Relaxed structures from a DFT study of the reaction Si-H + H2O → Si-OH + H2 of one molecule with one Si-H bond in silicon-rich hydrogenated amorphous silicon nitride (SiN:H) with 13% H (modelled as Si52N56H16)

They can include metastable forms, forms that only their symmetry keeps from distorting, and reference structures, such as a clean host or a free molecule. Many lattices were held, and may come from another functional. Learned potentials proposed many of the starting structures, and made any amorphous part.

A cell of the film after the reaction, with the volatile product taken out (16 H, 56 N, 1 O and 52 Si atoms), relaxed in r2SCAN+rVV10:
125
Lattice="11.2671 -0.0066 -0.0688 -0.0067 11.2445 -0.048 -0.0685 -0.0476 11.0235" pbc="T T T"
H 11.035 3.235 0.205
O 0.056 4.159 0.185
Si 9.128 6.805 0.198
H 5.359 8.768 0.303
Si 2.009 0.23 0.609
H 0.557 0.493 0.619
H 9.571 1.326 0.581
N 2.796 1.733 0.64
N 4.816 5.991 0.64
Si 2.294 7.495 0.662
Si 3.463 4.864 0.787
N 7.691 6.054 0.781
Si 0.138 8.504 0.842
Si 8.151 1.238 0.968
H 10.189 10.868 1.187
N 7.503 2.773 1.402
N 2.225 5.911 1.421
N 5.053 0.839 1.543
N 10.034 7.623 1.503
N 3.528 8.28 1.764
N 4.063 3.684 1.967
Si 4.712 7.065 2.003
Si 3.78 1.967 2.051
N 2.297 10.643 2.051
H -0.01 3.972 2.229
N 10.403 10.886 2.188
N 7.734 0.267 2.314
Si 7.247 6.053 2.445
Si 0.653 10.055 2.395
N 6.272 7.49 2.454
Si 6.074 0.355 2.8
Si 3.546 9.645 2.855
Si 7.289 3.043 3.136
N 6.513 4.617 3.098
Si 2.421 6.005 3.139
Si 8.982 10.765 3.118
Si 9.397 7.759 3.234
N 5.371 10.063 3.187
Si 4.817 4.532 3.339
N 4.134 6.101 3.336
N 8.592 6.246 3.405
N 8.318 9.159 3.373
Si 6.577 8.787 3.516
Si 0.381 3.945 3.628
H 0.642 9.365 3.668
N 3.297 1.578 3.758
N 6.113 1.837 3.784
N 1.976 4.516 3.844
H 1.126 0.044 4.027
N 8.764 3.237 4.143
N 1.616 7.18 4.08
N 0.217 2.37 4.29
N 10.766 5.108 4.448
Si 1.648 1.335 4.455
Si 9.056 4.976 4.502
N 9.351 0.402 4.604
N 10.344 7.791 4.707
Si 4.729 2.099 4.793
N 4.461 3.808 4.866
Si 2.305 8.611 4.871
Si 9.906 2.005 4.95
Si 0.25 6.57 4.987
H 5.649 7.341 5.05
N 6.298 8.127 5.048
Si 2.84 4.323 5.342
H 8.45 5.279 5.818
N 1.027 9.514 5.81
Si 8.968 10.608 5.889
Si 10.556 8.934 6.008
N 7.197 10.54 6.078
N 1.786 1.156 6.159
N 3.31 7.883 6.165
H 7.616 1.798 6.288
N 5.06 1.42 6.388
Si 6.374 9.052 6.472
Si 2.614 6.332 6.64
N 0.855 6.556 6.588
H 10.386 4.569 6.696
N 10.19 2.005 6.813
Si 2.1 2.752 6.823
Si 1.625 10.817 6.801
Si 6.672 0.809 6.854
H 7.99 7.473 7.002
Si 4.122 8.959 7.267
N 7.369 8.11 7.503
N 3.163 10.398 7.495
Si 10.15 0.347 7.58
Si 4.184 2.357 7.584
Si 10.651 3.489 7.633
N 10.294 8.284 7.692
H 7.327 3.48 7.933
H 5.029 3.449 8.114
N 1.117 3.484 8.069
Si 0.338 7.184 8.114
N 0.437 10.944 8.072
N 2.874 5.963 8.333
H 5.786 5.985 8.632
N 1.516 8.284 8.709
N 9.116 10.807 8.813
N 3.341 1.557 8.91
N 4.239 8.307 8.884
N 9.679 3.82 9.047
Si 3.416 11.109 9.039
Si 7.794 0.677 9.07
Si 8.129 3.018 9.107
Si 1.798 4.781 9.051
Si 7.117 7.817 9.144
Si 9.601 9.115 9.17
N 0.365 5.83 9.281
N 6.482 6.221 9.34
Si 0.931 9.781 9.322
Si 2.864 7.425 9.365
N 4.911 10.781 9.795
Si 5.386 9.108 9.91
N 8.606 7.956 9.994
Si 10.367 5.042 10.112
N 2.213 10.552 10.144
Si 3.486 2.508 10.326
N 2.863 4.11 10.313
N 10.908 9.309 10.3
N 5.217 2.382 10.502
N 7.199 0.465 10.705
Si 5.521 0.728 10.921
Si 6.63 3.322 10.939
Si 6.238 5.531 10.875

A cell of the film after the reaction, with the volatile product taken out (16 H, 56 N, 1 O and 52 Si atoms), relaxed in r2SCAN+rVV10:
125
Lattice="11.2671 -0.0066 -0.0688 -0.0067 11.2445 -0.048 -0.0685 -0.0476 11.0235" pbc="T T T"
O 0.055 4.232 0.244
Si 9.12 6.814 0.197
H 5.343 8.768 0.309
Si 2.001 0.23 0.614
H 0.55 0.478 0.631
H 9.572 1.325 0.597
N 2.794 1.729 0.645
N 4.81 5.992 0.643
Si 2.283 7.488 0.658
H 0.674 4.757 0.791
Si 3.478 4.854 0.787
N 7.685 6.059 0.788
Si 0.129 8.508 0.846
Si 8.155 1.238 0.978
H 10.191 10.904 1.208
N 7.493 2.769 1.416
N 2.189 5.875 1.411
N 5.049 0.834 1.549
N 10.029 7.623 1.511
N 3.509 8.259 1.77
N 4.064 3.676 1.97
Si 4.71 7.062 2.008
Si 3.775 1.958 2.056
N 2.3 10.638 2.054
H 11.183 3.903 2.205
N 10.402 10.882 2.209
N 7.73 0.266 2.324
Si 0.653 10.056 2.399
Si 7.245 6.05 2.452
N 6.265 7.485 2.466
Si 6.07 0.351 2.805
Si 3.539 9.637 2.858
Si 7.285 3.039 3.147
N 6.509 4.616 3.106
Si 2.407 5.995 3.142
Si 8.977 10.766 3.132
Si 9.391 7.761 3.241
N 5.363 10.056 3.187
Si 4.813 4.524 3.341
N 4.119 6.089 3.324
N 8.59 6.244 3.413
N 8.312 9.158 3.381
Si 6.572 8.786 3.525
Si 0.359 3.931 3.657
H 0.648 9.354 3.665
N 3.291 1.575 3.765
N 6.107 1.833 3.792
N 1.959 4.505 3.84
H 1.123 0.042 4.032
N 1.609 7.173 4.079
N 8.755 3.238 4.164
N 0.209 2.363 4.324
Si 1.643 1.331 4.466
Si 9.044 4.977 4.518
N 10.756 5.106 4.471
N 9.34 0.404 4.619
N 10.34 7.793 4.711
Si 4.724 2.094 4.801
N 4.453 3.805 4.868
Si 2.298 8.609 4.871
Si 9.895 2.004 4.976
Si 0.242 6.57 4.993
H 5.647 7.342 5.063
N 6.295 8.129 5.058
Si 2.831 4.317 5.341
H 8.433 5.287 5.829
N 1.024 9.512 5.814
Si 8.963 10.61 5.904
Si 10.55 8.937 6.012
N 7.191 10.544 6.092
N 1.788 1.151 6.168
N 3.308 7.883 6.163
H 7.612 1.805 6.298
N 5.057 1.42 6.397
Si 6.369 9.055 6.481
Si 2.611 6.331 6.637
N 0.856 6.561 6.588
H 10.359 4.569 6.735
N 10.182 2.007 6.839
Si 2.099 2.749 6.827
Si 1.622 10.813 6.807
Si 6.671 0.816 6.868
H 7.983 7.473 7.012
Si 4.118 8.959 7.27
N 7.363 8.112 7.511
N 3.161 10.397 7.499
Si 10.148 0.347 7.595
Si 4.183 2.359 7.59
Si 10.649 3.487 7.667
N 10.289 8.287 7.695
H 7.374 3.492 7.958
H 5.033 3.448 8.122
N 1.12 3.487 8.069
Si 0.335 7.191 8.111
N 0.434 10.94 8.078
N 2.879 5.962 8.329
H 5.787 5.985 8.637
N 1.516 8.288 8.706
N 9.113 10.807 8.823
N 3.336 1.558 8.914
N 4.236 8.306 8.887
Si 1.797 4.785 9.044
Si 3.413 11.109 9.043
Si 7.797 0.683 9.087
Si 8.154 3.019 9.145
N 9.712 3.81 9.105
Si 7.109 7.822 9.152
Si 9.596 9.118 9.176
N 0.367 5.84 9.268
N 6.48 6.223 9.347
Si 0.93 9.78 9.327
Si 2.86 7.423 9.361
N 4.907 10.783 9.799
Si 5.377 9.11 9.916
N 8.594 7.972 10.005
Si 10.379 5.063 10.134
N 2.211 10.55 10.149
Si 3.478 2.504 10.331
N 2.857 4.11 10.317
N 10.907 9.302 10.301
N 5.212 2.384 10.509
N 7.194 0.465 10.716
Si 5.518 0.729 10.927
Si 6.238 5.529 10.879
Si 6.628 3.319 10.953
